Relaxed structures from a DFT study of these cases:
- a 2-atom Pd cluster on Mo(110)
- a single Pd adatom on Mo(110)
- a 3-atom Pd cluster on Mo(110)
- a 4-atom Pd cluster on Mo(110)
- a 5-atom Pd cluster on Mo(110)
- a 6-atom Pd cluster on Mo(110)

They can include metastable forms and reference structures, such as a clean host or a free molecule. Learned potentials proposed many of the starting structures, and made any amorphous part.

A slab (Mo96Pd), relaxed in r2SCAN+rVV10 with the first 48 atoms held:
97
Lattice="10.8887 -7.6995 0 7.2591 10.266 0 0 0 25.2" pbc="T T F"
Mo 7.259 -5.133 2
Mo 9.981 -5.133 2
Mo 3.63 -2.566 2
Mo 6.352 -2.566 2
Mo 9.074 -2.566 2
Mo 11.796 -2.566 2
Mo 0 0 2
Mo 2.722 0 2
Mo 5.444 0 2
Mo 8.166 0 2
Mo 10.889 0 2
Mo 13.611 0 2
Mo 1.815 2.566 2
Mo 4.537 2.566 2
Mo 7.259 2.566 2
Mo 9.981 2.566 2
Mo 12.704 2.566 2
Mo 15.426 2.566 2
Mo 3.63 5.133 2
Mo 6.352 5.133 2
Mo 9.074 5.133 2
Mo 11.796 5.133 2
Mo 5.444 7.7 2
Mo 8.166 7.7 2
Mo 9.074 -6.416 4.223
Mo 5.444 -3.85 4.223
Mo 8.166 -3.85 4.223
Mo 10.889 -3.85 4.223
Mo 1.815 -1.283 4.223
Mo 4.537 -1.283 4.223
Mo 7.259 -1.283 4.223
Mo 9.981 -1.283 4.223
Mo 12.704 -1.283 4.223
Mo 0.907 1.283 4.223
Mo 3.63 1.283 4.223
Mo 6.352 1.283 4.223
Mo 9.074 1.283 4.223
Mo 11.796 1.283 4.223
Mo 14.518 1.283 4.223
Mo 2.722 3.85 4.223
Mo 5.444 3.85 4.223
Mo 8.166 3.85 4.223
Mo 10.889 3.85 4.223
Mo 13.611 3.85 4.223
Mo 4.537 6.416 4.223
Mo 7.259 6.416 4.223
Mo 9.981 6.416 4.223
Mo 6.352 8.983 4.223
Mo 9.995 -5.115 6.424
Mo 11.796 -2.567 6.449
Mo 13.599 -0.018 6.424
Mo 10.885 -7.697 6.458
Mo 7.262 -5.135 6.458
Mo 6.351 -2.572 6.456
Mo 9.074 -2.563 6.452
Mo 2.717 -0.002 6.456
Mo 5.443 -0.002 6.451
Mo 8.163 0.002 6.454
Mo 10.885 -0.002 6.452
Mo 16.329 0.002 6.458
Mo 1.818 2.568 6.452
Mo 4.54 2.565 6.454
Mo 7.261 2.568 6.451
Mo 9.986 2.569 6.456
Mo 12.707 2.564 6.458
Mo 15.425 2.567 6.466
Mo 3.629 5.129 6.452
Mo 6.352 5.138 6.456
Mo 9.075 5.135 6.46
Mo 11.803 5.128 6.458
Mo 8.16 7.704 6.457
Mo 10.887 7.697 6.46
Mo 9.119 -6.351 8.598
Mo 11.793 -6.405 8.587
Mo 8.178 -3.85 8.588
Mo 10.895 -3.842 8.576
Mo 13.609 -3.849 8.588
Mo 4.536 -1.283 8.586
Mo 7.244 -1.279 8.585
Mo 9.983 -1.285 8.585
Mo 12.698 -1.292 8.575
Mo 15.414 -1.283 8.588
Mo 14.471 1.219 8.6
Mo 3.637 1.27 8.585
Mo 6.351 1.283 8.588
Mo 9.065 1.296 8.585
Mo 11.8 1.273 8.588
Mo 17.227 1.293 8.634
Mo 5.459 3.847 8.585
Mo 10.911 3.843 8.589
Mo 13.626 3.839 8.635
Mo 8.166 3.85 8.586
Mo 7.246 6.436 8.59
Mo 9.981 6.416 8.587
Mo 12.717 6.397 8.59
Mo 9.051 8.988 8.59
Pd 15.432 2.564 10.54

A slab (Mo96Pd), relaxed in RPBE with the first 48 atoms held:
97
Lattice="10.9981 -7.7769 0 7.3321 10.3691 0 0 0 25.4533" pbc="T T F"
Mo 7.332 -5.185 2.02
Mo 10.081 -5.185 2.02
Mo 3.667 -2.592 2.02
Mo 6.416 -2.592 2.02
Mo 9.165 -2.592 2.02
Mo 11.915 -2.592 2.02
Mo 0 0 2.02
Mo 2.749 0 2.02
Mo 5.499 0 2.02
Mo 8.248 0 2.02
Mo 10.998 0 2.02
Mo 13.748 0 2.02
Mo 1.833 2.592 2.02
Mo 4.583 2.592 2.02
Mo 7.332 2.592 2.02
Mo 10.081 2.592 2.02
Mo 12.832 2.592 2.02
Mo 15.581 2.592 2.02
Mo 3.667 5.185 2.02
Mo 6.416 5.185 2.02
Mo 9.165 5.185 2.02
Mo 11.915 5.185 2.02
Mo 5.499 7.777 2.02
Mo 8.248 7.777 2.02
Mo 9.165 -6.481 4.265
Mo 5.499 -3.889 4.265
Mo 8.248 -3.889 4.265
Mo 10.998 -3.889 4.265
Mo 1.833 -1.296 4.265
Mo 4.583 -1.296 4.265
Mo 7.332 -1.296 4.265
Mo 10.081 -1.296 4.265
Mo 12.832 -1.296 4.265
Mo 0.916 1.296 4.265
Mo 3.667 1.296 4.265
Mo 6.416 1.296 4.265
Mo 9.165 1.296 4.265
Mo 11.915 1.296 4.265
Mo 14.664 1.296 4.265
Mo 2.749 3.889 4.265
Mo 5.499 3.889 4.265
Mo 8.248 3.889 4.265
Mo 10.998 3.889 4.265
Mo 13.748 3.889 4.265
Mo 4.583 6.48 4.265
Mo 7.332 6.48 4.265
Mo 10.081 6.48 4.265
Mo 6.416 9.073 4.265
Mo 10.994 -7.774 6.524
Mo 7.336 -5.188 6.524
Mo 10.095 -5.166 6.488
Mo 6.415 -2.598 6.521
Mo 9.165 -2.588 6.517
Mo 11.915 -2.592 6.515
Mo 2.745 -0.002 6.521
Mo 5.498 -0.002 6.516
Mo 8.245 0.002 6.519
Mo 10.995 -0.002 6.517
Mo 13.735 -0.019 6.488
Mo 16.493 0.003 6.524
Mo 1.837 2.594 6.517
Mo 4.585 2.59 6.519
Mo 7.334 2.594 6.516
Mo 10.086 2.595 6.521
Mo 12.835 2.589 6.524
Mo 15.581 2.592 6.533
Mo 3.666 5.181 6.517
Mo 6.416 5.19 6.521
Mo 9.166 5.187 6.525
Mo 11.923 5.178 6.524
Mo 8.24 7.783 6.523
Mo 10.996 7.775 6.525
Mo 11.911 -6.469 8.665
Mo 9.21 -6.416 8.68
Mo 8.26 -3.889 8.665
Mo 11.004 -3.881 8.652
Mo 13.745 -3.887 8.664
Mo 4.582 -1.296 8.665
Mo 7.317 -1.292 8.663
Mo 10.084 -1.298 8.664
Mo 12.826 -1.304 8.653
Mo 15.569 -1.296 8.666
Mo 14.618 1.232 8.68
Mo 3.674 1.284 8.663
Mo 6.416 1.296 8.666
Mo 9.156 1.309 8.663
Mo 11.919 1.285 8.665
Mo 17.402 1.305 8.716
Mo 5.513 3.885 8.663
Mo 8.249 3.889 8.665
Mo 11.02 3.882 8.668
Mo 13.761 3.879 8.716
Mo 7.319 6.5 8.668
Mo 10.081 6.481 8.663
Mo 12.844 6.462 8.668
Mo 9.143 9.079 8.668
Pd 15.584 2.59 10.669

A slab (Mo96Pd), relaxed in PBEsol with the first 48 atoms held:
97
Lattice="10.8412 -7.6659 0 7.2275 10.2212 0 0 0 25.0901" pbc="T T F"
Mo 7.227 -5.111 1.991
Mo 9.938 -5.111 1.991
Mo 3.614 -2.555 1.991
Mo 6.324 -2.555 1.991
Mo 9.034 -2.555 1.991
Mo 11.745 -2.555 1.991
Mo 0 0 1.991
Mo 2.71 0 1.991
Mo 5.42 0 1.991
Mo 8.13 0 1.991
Mo 10.841 0 1.991
Mo 13.552 0 1.991
Mo 1.807 2.555 1.991
Mo 4.517 2.555 1.991
Mo 7.227 2.555 1.991
Mo 9.937 2.555 1.991
Mo 12.649 2.555 1.991
Mo 15.359 2.555 1.991
Mo 3.614 5.111 1.991
Mo 6.324 5.111 1.991
Mo 9.035 5.111 1.991
Mo 11.745 5.111 1.991
Mo 5.42 7.666 1.991
Mo 8.13 7.666 1.991
Mo 9.034 -6.388 4.205
Mo 5.42 -3.833 4.205
Mo 8.13 -3.833 4.205
Mo 10.841 -3.833 4.205
Mo 1.807 -1.277 4.205
Mo 4.517 -1.277 4.205
Mo 7.227 -1.278 4.205
Mo 9.938 -1.278 4.205
Mo 12.649 -1.277 4.205
Mo 0.903 1.277 4.205
Mo 3.614 1.277 4.205
Mo 6.324 1.277 4.205
Mo 9.034 1.277 4.205
Mo 11.745 1.277 4.205
Mo 14.455 1.277 4.205
Mo 2.71 3.833 4.205
Mo 5.42 3.833 4.205
Mo 8.13 3.833 4.205
Mo 10.841 3.833 4.205
Mo 13.552 3.833 4.205
Mo 4.517 6.388 4.205
Mo 7.227 6.388 4.205
Mo 9.938 6.388 4.205
Mo 6.324 8.944 4.205
Mo 10.838 -7.663 6.427
Mo 7.231 -5.113 6.427
Mo 9.95 -5.093 6.39
Mo 6.323 -2.561 6.423
Mo 9.034 -2.551 6.42
Mo 11.745 -2.555 6.417
Mo 2.706 -0.002 6.423
Mo 5.419 -0.002 6.419
Mo 8.128 0.002 6.421
Mo 10.838 -0.001 6.42
Mo 13.539 -0.018 6.39
Mo 16.258 0.002 6.427
Mo 1.81 2.557 6.42
Mo 4.52 2.553 6.421
Mo 7.229 2.558 6.419
Mo 9.943 2.558 6.423
Mo 12.652 2.553 6.427
Mo 15.358 2.555 6.439
Mo 3.614 5.107 6.42
Mo 6.325 5.116 6.423
Mo 9.036 5.113 6.427
Mo 11.753 5.105 6.426
Mo 8.123 7.672 6.426
Mo 10.84 7.664 6.427
Mo 11.744 -6.378 8.544
Mo 8.141 -3.83 8.544
Mo 10.847 -3.825 8.529
Mo 13.55 -3.832 8.54
Mo 4.516 -1.279 8.542
Mo 7.214 -1.273 8.539
Mo 9.939 -1.278 8.541
Mo 12.643 -1.286 8.53
Mo 15.348 -1.28 8.544
Mo 3.622 1.266 8.539
Mo 6.324 1.277 8.543
Mo 9.025 1.289 8.539
Mo 11.745 1.267 8.544
Mo 5.434 3.829 8.539
Mo 8.132 3.834 8.542
Mo 10.863 3.827 8.545
Mo 7.215 6.407 8.545
Mo 9.938 6.388 8.54
Mo 12.661 6.369 8.545
Mo 9.012 8.949 8.545
Mo 9.083 -6.319 8.554
Mo 14.405 1.209 8.553
Mo 17.149 1.289 8.594
Mo 13.568 3.821 8.594
Pd 15.361 2.553 10.476

A slab (Mo96Pd2), relaxed in r2SCAN+rVV10 with the first 48 atoms held:
98
Lattice="10.8887 -7.6995 0 7.2591 10.266 0 0 0 25.2" pbc="T T F"
Mo 7.259 -5.133 2
Mo 9.981 -5.133 2
Mo 3.63 -2.566 2
Mo 6.352 -2.566 2
Mo 9.074 -2.566 2
Mo 11.796 -2.566 2
Mo 0 0 2
Mo 2.722 0 2
Mo 5.444 0 2
Mo 8.166 0 2
Mo 10.889 0 2
Mo 13.611 0 2
Mo 1.815 2.566 2
Mo 4.537 2.566 2
Mo 7.259 2.566 2
Mo 9.981 2.566 2
Mo 12.704 2.566 2
Mo 15.426 2.566 2
Mo 3.63 5.133 2
Mo 6.352 5.133 2
Mo 9.074 5.133 2
Mo 11.796 5.133 2
Mo 5.444 7.7 2
Mo 8.166 7.7 2
Mo 9.074 -6.416 4.223
Mo 5.444 -3.85 4.223
Mo 8.166 -3.85 4.223
Mo 10.889 -3.85 4.223
Mo 1.815 -1.283 4.223
Mo 4.537 -1.283 4.223
Mo 7.259 -1.283 4.223
Mo 9.981 -1.283 4.223
Mo 12.704 -1.283 4.223
Mo 0.907 1.283 4.223
Mo 3.63 1.283 4.223
Mo 6.352 1.283 4.223
Mo 9.074 1.283 4.223
Mo 11.796 1.283 4.223
Mo 14.518 1.283 4.223
Mo 2.722 3.85 4.223
Mo 5.444 3.85 4.223
Mo 8.166 3.85 4.223
Mo 10.889 3.85 4.223
Mo 13.611 3.85 4.223
Mo 4.537 6.416 4.223
Mo 7.259 6.416 4.223
Mo 9.981 6.416 4.223
Mo 6.352 8.983 4.223
Mo 9.974 -5.151 6.432
Mo 14.525 -2.549 6.432
Mo 13.622 0.02 6.424
Mo 15.424 2.565 6.446
Mo 9.075 5.129 6.449
Mo 11.795 5.137 6.45
Mo 5.446 7.701 6.446
Mo 7.248 10.247 6.425
Mo 7.26 -5.134 6.454
Mo 12.701 -5.13 6.473
Mo 3.631 -2.56 6.452
Mo 6.358 -2.562 6.461
Mo 9.083 -2.574 6.461
Mo 11.799 -2.569 6.473
Mo 2.72 0.006 6.459
Mo 5.438 0.007 6.463
Mo 8.172 -0.006 6.463
Mo 10.891 -0.005 6.459
Mo 4.528 2.574 6.462
Mo 7.253 2.562 6.46
Mo 9.98 2.56 6.453
Mo 12.7 2.573 6.451
Mo 6.351 5.133 6.454
Mo 8.17 7.693 6.451
Mo 8.188 -3.866 8.589
Mo 10.85 -3.936 8.645
Mo 5.436 -3.837 8.586
Mo 13.651 -3.763 8.647
Mo 4.527 -1.269 8.588
Mo 7.284 -1.289 8.59
Mo 10.003 -1.31 8.64
Mo 15.428 -1.264 8.575
Mo 12.757 -1.203 8.595
Mo 0.856 1.201 8.595
Mo 3.604 1.31 8.641
Mo 6.327 1.289 8.589
Mo 9.084 1.268 8.589
Mo 11.792 1.288 8.588
Mo 14.526 1.295 8.575
Mo 8.174 3.837 8.586
Mo 16.33 3.831 8.576
Mo 5.422 3.867 8.59
Mo 10.874 3.852 8.585
Mo 13.607 3.861 8.585
Mo 7.264 6.404 8.585
Mo 9.995 6.413 8.585
Mo 6.344 8.971 8.575
Mo 9.078 8.977 8.588
Pd 11.797 -2.489 10.56
Pd 1.788 2.507 10.559

A slab (Mo96Pd2), relaxed in RPBE with the first 48 atoms held:
98
Lattice="10.9981 -7.7769 0 7.3321 10.3691 0 0 0 25.4533" pbc="T T F"
Mo 7.332 -5.185 2.02
Mo 10.081 -5.185 2.02
Mo 3.667 -2.592 2.02
Mo 6.416 -2.592 2.02
Mo 9.165 -2.592 2.02
Mo 11.915 -2.592 2.02
Mo 0 0 2.02
Mo 2.749 0 2.02
Mo 5.499 0 2.02
Mo 8.248 0 2.02
Mo 10.998 0 2.02
Mo 13.748 0 2.02
Mo 1.833 2.592 2.02
Mo 4.583 2.592 2.02
Mo 7.332 2.592 2.02
Mo 10.081 2.592 2.02
Mo 12.832 2.592 2.02
Mo 15.581 2.592 2.02
Mo 3.667 5.185 2.02
Mo 6.416 5.185 2.02
Mo 9.165 5.185 2.02
Mo 11.915 5.185 2.02
Mo 5.499 7.777 2.02
Mo 8.248 7.777 2.02
Mo 9.165 -6.481 4.265
Mo 5.499 -3.889 4.265
Mo 8.248 -3.889 4.265
Mo 10.998 -3.889 4.265
Mo 1.833 -1.296 4.265
Mo 4.583 -1.296 4.265
Mo 7.332 -1.296 4.265
Mo 10.081 -1.296 4.265
Mo 12.832 -1.296 4.265
Mo 0.916 1.296 4.265
Mo 3.667 1.296 4.265
Mo 6.416 1.296 4.265
Mo 9.165 1.296 4.265
Mo 11.915 1.296 4.265
Mo 14.664 1.296 4.265
Mo 2.749 3.889 4.265
Mo 5.499 3.889 4.265
Mo 8.248 3.889 4.265
Mo 10.998 3.889 4.265
Mo 13.748 3.889 4.265
Mo 4.583 6.48 4.265
Mo 7.332 6.48 4.265
Mo 10.081 6.48 4.265
Mo 6.416 9.073 4.265
Mo 7.334 -5.184 6.519
Mo 10.076 -5.203 6.495
Mo 12.826 -5.181 6.544
Mo 3.668 -2.585 6.518
Mo 6.423 -2.588 6.526
Mo 9.178 -2.601 6.528
Mo 11.919 -2.595 6.544
Mo 14.669 -2.574 6.495
Mo 2.746 0.006 6.524
Mo 5.492 0.008 6.529
Mo 8.256 -0.007 6.529
Mo 11.001 -0.006 6.524
Mo 13.759 0.022 6.485
Mo 4.569 2.602 6.528
Mo 7.325 2.588 6.526
Mo 10.079 2.585 6.518
Mo 12.828 2.6 6.518
Mo 15.578 2.592 6.511
Mo 6.413 5.184 6.519
Mo 9.166 5.18 6.516
Mo 11.913 5.189 6.516
Mo 5.502 7.777 6.511
Mo 8.252 7.769 6.518
Mo 7.321 10.348 6.486
Mo 10.964 -3.969 8.735
Mo 5.491 -3.877 8.663
Mo 8.275 -3.906 8.667
Mo 13.781 -3.807 8.737
Mo 4.572 -1.282 8.666
Mo 7.356 -1.302 8.666
Mo 10.102 -1.318 8.719
Mo 15.581 -1.278 8.651
Mo 12.883 -1.219 8.677
Mo 0.865 1.219 8.679
Mo 3.645 1.318 8.718
Mo 6.391 1.302 8.666
Mo 9.175 1.282 8.666
Mo 11.912 1.302 8.667
Mo 14.671 1.307 8.651
Mo 5.472 3.907 8.666
Mo 8.257 3.877 8.663
Mo 10.985 3.892 8.665
Mo 13.743 3.899 8.662
Mo 16.497 3.87 8.651
Mo 7.337 6.47 8.662
Mo 10.094 6.477 8.665
Mo 6.408 9.062 8.651
Mo 9.167 9.067 8.667
Pd 11.909 -2.5 10.701
Pd 1.853 2.492 10.702

A slab (Mo96Pd2), relaxed in PBEsol with the first 48 atoms held:
98
Lattice="10.8412 -7.6659 0 7.2275 10.2212 0 0 0 25.0901" pbc="T T F"
Mo 7.227 -5.111 1.991
Mo 9.938 -5.111 1.991
Mo 3.614 -2.555 1.991
Mo 6.324 -2.555 1.991
Mo 9.034 -2.555 1.991
Mo 11.745 -2.555 1.991
Mo 0 0 1.991
Mo 2.71 0 1.991
Mo 5.42 0 1.991
Mo 8.13 0 1.991
Mo 10.841 0 1.991
Mo 13.552 0 1.991
Mo 1.807 2.555 1.991
Mo 4.517 2.555 1.991
Mo 7.227 2.555 1.991
Mo 9.937 2.555 1.991
Mo 12.649 2.555 1.991
Mo 15.359 2.555 1.991
Mo 3.614 5.111 1.991
Mo 6.324 5.111 1.991
Mo 9.035 5.111 1.991
Mo 11.745 5.111 1.991
Mo 5.42 7.666 1.991
Mo 8.13 7.666 1.991
Mo 9.034 -6.388 4.205
Mo 5.42 -3.833 4.205
Mo 8.13 -3.833 4.205
Mo 10.841 -3.833 4.205
Mo 1.807 -1.277 4.205
Mo 4.517 -1.277 4.205
Mo 7.227 -1.278 4.205
Mo 9.938 -1.278 4.205
Mo 12.649 -1.277 4.205
Mo 0.903 1.277 4.205
Mo 3.614 1.277 4.205
Mo 6.324 1.277 4.205
Mo 9.034 1.277 4.205
Mo 11.745 1.277 4.205
Mo 14.455 1.277 4.205
Mo 2.71 3.833 4.205
Mo 5.42 3.833 4.205
Mo 8.13 3.833 4.205
Mo 10.841 3.833 4.205
Mo 13.552 3.833 4.205
Mo 4.517 6.388 4.205
Mo 7.227 6.388 4.205
Mo 9.938 6.388 4.205
Mo 6.324 8.944 4.205
Mo 7.228 -5.109 6.422
Mo 9.932 -5.127 6.398
Mo 12.644 -5.109 6.45
Mo 6.331 -2.55 6.428
Mo 9.045 -2.563 6.431
Mo 11.748 -2.557 6.45
Mo 3.616 -2.549 6.42
Mo 14.462 -2.538 6.398
Mo 2.708 0.005 6.426
Mo 5.414 0.008 6.432
Mo 8.138 -0.008 6.432
Mo 10.843 -0.005 6.426
Mo 13.562 0.02 6.39
Mo 9.935 2.548 6.419
Mo 4.506 2.563 6.431
Mo 7.221 2.55 6.428
Mo 12.644 2.563 6.42
Mo 15.356 2.555 6.415
Mo 6.323 5.109 6.422
Mo 9.036 5.106 6.418
Mo 11.743 5.115 6.418
Mo 5.423 7.667 6.415
Mo 8.135 7.658 6.421
Mo 7.218 10.2 6.39
Mo 5.414 -3.821 8.539
Mo 8.15 -3.85 8.546
Mo 4.509 -1.262 8.543
Mo 7.252 -1.284 8.543
Mo 15.366 -1.258 8.531
Mo 6.3 1.283 8.544
Mo 9.042 1.262 8.543
Mo 11.74 1.29 8.545
Mo 14.461 1.293 8.528
Mo 5.401 3.85 8.547
Mo 8.138 3.821 8.539
Mo 10.829 3.837 8.542
Mo 13.545 3.844 8.539
Mo 16.254 3.814 8.529
Mo 7.234 6.377 8.539
Mo 9.95 6.385 8.542
Mo 6.318 8.929 8.528
Mo 9.039 8.931 8.545
Mo 10.802 -3.928 8.604
Mo 13.592 -3.738 8.602
Mo 9.966 -1.306 8.6
Mo 12.704 -1.183 8.55
Mo 0.848 1.182 8.551
Mo 3.584 1.306 8.599
Pd 11.764 -2.488 10.495
Pd 1.782 2.496 10.494

A slab (Mo96Pd3), relaxed in r2SCAN+rVV10 with the first 48 atoms held:
99
Lattice="10.8887 -7.6995 0 7.2591 10.266 0 0 0 25.2" pbc="T T F"
Mo 7.259 -5.133 2
Mo 9.981 -5.133 2
Mo 3.63 -2.566 2
Mo 6.352 -2.566 2
Mo 9.074 -2.566 2
Mo 11.796 -2.566 2
Mo 0 0 2
Mo 2.722 0 2
Mo 5.444 0 2
Mo 8.166 0 2
Mo 10.889 0 2
Mo 13.611 0 2
Mo 1.815 2.566 2
Mo 4.537 2.566 2
Mo 7.259 2.566 2
Mo 9.981 2.566 2
Mo 12.704 2.566 2
Mo 15.426 2.566 2
Mo 3.63 5.133 2
Mo 6.352 5.133 2
Mo 9.074 5.133 2
Mo 11.796 5.133 2
Mo 5.444 7.7 2
Mo 8.166 7.7 2
Mo 9.074 -6.416 4.223
Mo 5.444 -3.85 4.223
Mo 8.166 -3.85 4.223
Mo 10.889 -3.85 4.223
Mo 1.815 -1.283 4.223
Mo 4.537 -1.283 4.223
Mo 7.259 -1.283 4.223
Mo 9.981 -1.283 4.223
Mo 12.704 -1.283 4.223
Mo 0.907 1.283 4.223
Mo 3.63 1.283 4.223
Mo 6.352 1.283 4.223
Mo 9.074 1.283 4.223
Mo 11.796 1.283 4.223
Mo 14.518 1.283 4.223
Mo 2.722 3.85 4.223
Mo 5.444 3.85 4.223
Mo 8.166 3.85 4.223
Mo 10.889 3.85 4.223
Mo 13.611 3.85 4.223
Mo 4.537 6.416 4.223
Mo 7.259 6.416 4.223
Mo 9.981 6.416 4.223
Mo 6.352 8.983 4.223
Mo 9.974 -5.153 6.431
Mo 7.261 -5.133 6.447
Mo 9.074 -2.588 6.436
Mo 14.518 -2.545 6.436
Mo 13.618 0.02 6.431
Mo 12.71 2.59 6.424
Mo 15.425 2.566 6.444
Mo 11.794 5.142 6.447
Mo 5.443 7.699 6.447
Mo 8.168 7.69 6.447
Mo 7.253 10.243 6.424
Mo 12.701 -5.127 6.475
Mo 3.628 -2.557 6.452
Mo 6.354 -2.564 6.459
Mo 11.796 -2.567 6.484
Mo 2.722 0.007 6.454
Mo 5.444 0.008 6.465
Mo 8.176 -0.01 6.468
Mo 10.891 -0.006 6.475
Mo 4.527 2.576 6.468
Mo 7.259 2.558 6.465
Mo 9.981 2.56 6.453
Mo 6.349 5.13 6.459
Mo 9.075 5.124 6.452
Mo 8.178 -3.876 8.58
Mo 10.838 -3.949 8.643
Mo 5.44 -3.839 8.585
Mo 4.519 -1.252 8.586
Mo 7.286 -1.302 8.59
Mo 15.414 -1.257 8.58
Mo 12.754 -1.184 8.643
Mo 0.869 1.187 8.59
Mo 3.608 1.302 8.638
Mo 6.352 1.283 8.591
Mo 9.096 1.264 8.638
Mo 14.525 1.304 8.574
Mo 11.834 1.38 8.59
Mo 8.184 3.819 8.586
Mo 16.326 3.829 8.574
Mo 5.417 3.868 8.59
Mo 10.885 3.856 8.592
Mo 13.611 3.874 8.573
Mo 7.263 6.405 8.585
Mo 9.981 6.416 8.585
Mo 6.352 8.958 8.573
Mo 9.078 8.976 8.592
Mo 13.637 -3.74 8.657
Mo 9.955 -1.393 8.657
Pd 11.797 -2.567 10.599
Pd 10.898 0.074 10.552
Pd 1.806 2.491 10.552

A slab (Mo96Pd3), relaxed in r2SCAN+rVV10 with the first 48 atoms held:
99
Lattice="10.8887 -7.6995 0 7.2591 10.266 0 0 0 25.2" pbc="T T F"
Mo 7.259 -5.133 2
Mo 9.981 -5.133 2
Mo 3.63 -2.566 2
Mo 6.352 -2.566 2
Mo 9.074 -2.566 2
Mo 11.796 -2.566 2
Mo 0 0 2
Mo 2.722 0 2
Mo 5.444 0 2
Mo 8.166 0 2
Mo 10.889 0 2
Mo 13.611 0 2
Mo 1.815 2.566 2
Mo 4.537 2.566 2
Mo 7.259 2.566 2
Mo 9.981 2.566 2
Mo 12.704 2.566 2
Mo 15.426 2.566 2
Mo 3.63 5.133 2
Mo 6.352 5.133 2
Mo 9.074 5.133 2
Mo 11.796 5.133 2
Mo 5.444 7.7 2
Mo 8.166 7.7 2
Mo 9.074 -6.416 4.223
Mo 5.444 -3.85 4.223
Mo 8.166 -3.85 4.223
Mo 10.889 -3.85 4.223
Mo 1.815 -1.283 4.223
Mo 4.537 -1.283 4.223
Mo 7.259 -1.283 4.223
Mo 9.981 -1.283 4.223
Mo 12.704 -1.283 4.223
Mo 0.907 1.283 4.223
Mo 3.63 1.283 4.223
Mo 6.352 1.283 4.223
Mo 9.074 1.283 4.223
Mo 11.796 1.283 4.223
Mo 14.518 1.283 4.223
Mo 2.722 3.85 4.223
Mo 5.444 3.85 4.223
Mo 8.166 3.85 4.223
Mo 10.889 3.85 4.223
Mo 13.611 3.85 4.223
Mo 4.537 6.416 4.223
Mo 7.259 6.416 4.223
Mo 9.981 6.416 4.223
Mo 6.352 8.983 4.223
Mo 6.349 -2.565 6.45
Mo 11.802 -2.55 6.439
Mo 9.089 -2.547 6.436
Mo 10.897 0.017 6.43
Mo 13.609 0.001 6.449
Mo 12.69 2.553 6.43
Mo 15.412 2.556 6.439
Mo 6.352 5.133 6.449
Mo 14.505 5.112 6.436
Mo 10.882 -7.693 6.454
Mo 9.981 -5.133 6.477
Mo 12.695 -5.128 6.454
Mo 3.641 -2.569 6.464
Mo 2.721 0.001 6.461
Mo 5.451 -0.01 6.464
Mo 8.171 0 6.459
Mo 4.53 2.564 6.455
Mo 7.256 2.564 6.453
Mo 9.975 2.571 6.452
Mo 3.631 5.132 6.455
Mo 9.075 5.137 6.453
Mo 11.797 5.129 6.459
Mo 5.446 7.698 6.455
Mo 8.166 7.707 6.455
Mo 11.787 -6.41 8.63
Mo 8.122 -3.818 8.561
Mo 13.592 -3.849 8.589
Mo 1.802 -1.268 8.587
Mo 4.571 -1.308 8.587
Mo 7.298 -1.297 8.64
Mo 12.699 -1.27 8.578
Mo 10.016 -1.221 8.605
Mo 3.611 1.29 8.587
Mo 6.347 1.278 8.586
Mo 9.07 1.284 8.591
Mo 11.795 1.284 8.568
Mo 14.504 1.283 8.578
Mo 17.234 1.301 8.589
Mo 5.451 3.838 8.588
Mo 13.564 3.796 8.605
Mo 8.145 3.865 8.583
Mo 10.887 3.853 8.591
Mo 4.547 6.409 8.584
Mo 7.272 6.414 8.588
Mo 9.984 6.422 8.586
Mo 12.729 6.384 8.64
Mo 10.921 -3.79 8.653
Mo 16.287 3.799 8.653
Pd 10.31 -5.366 10.64
Pd 7.463 -5.225 10.573
Pd 9.228 -2.729 10.573
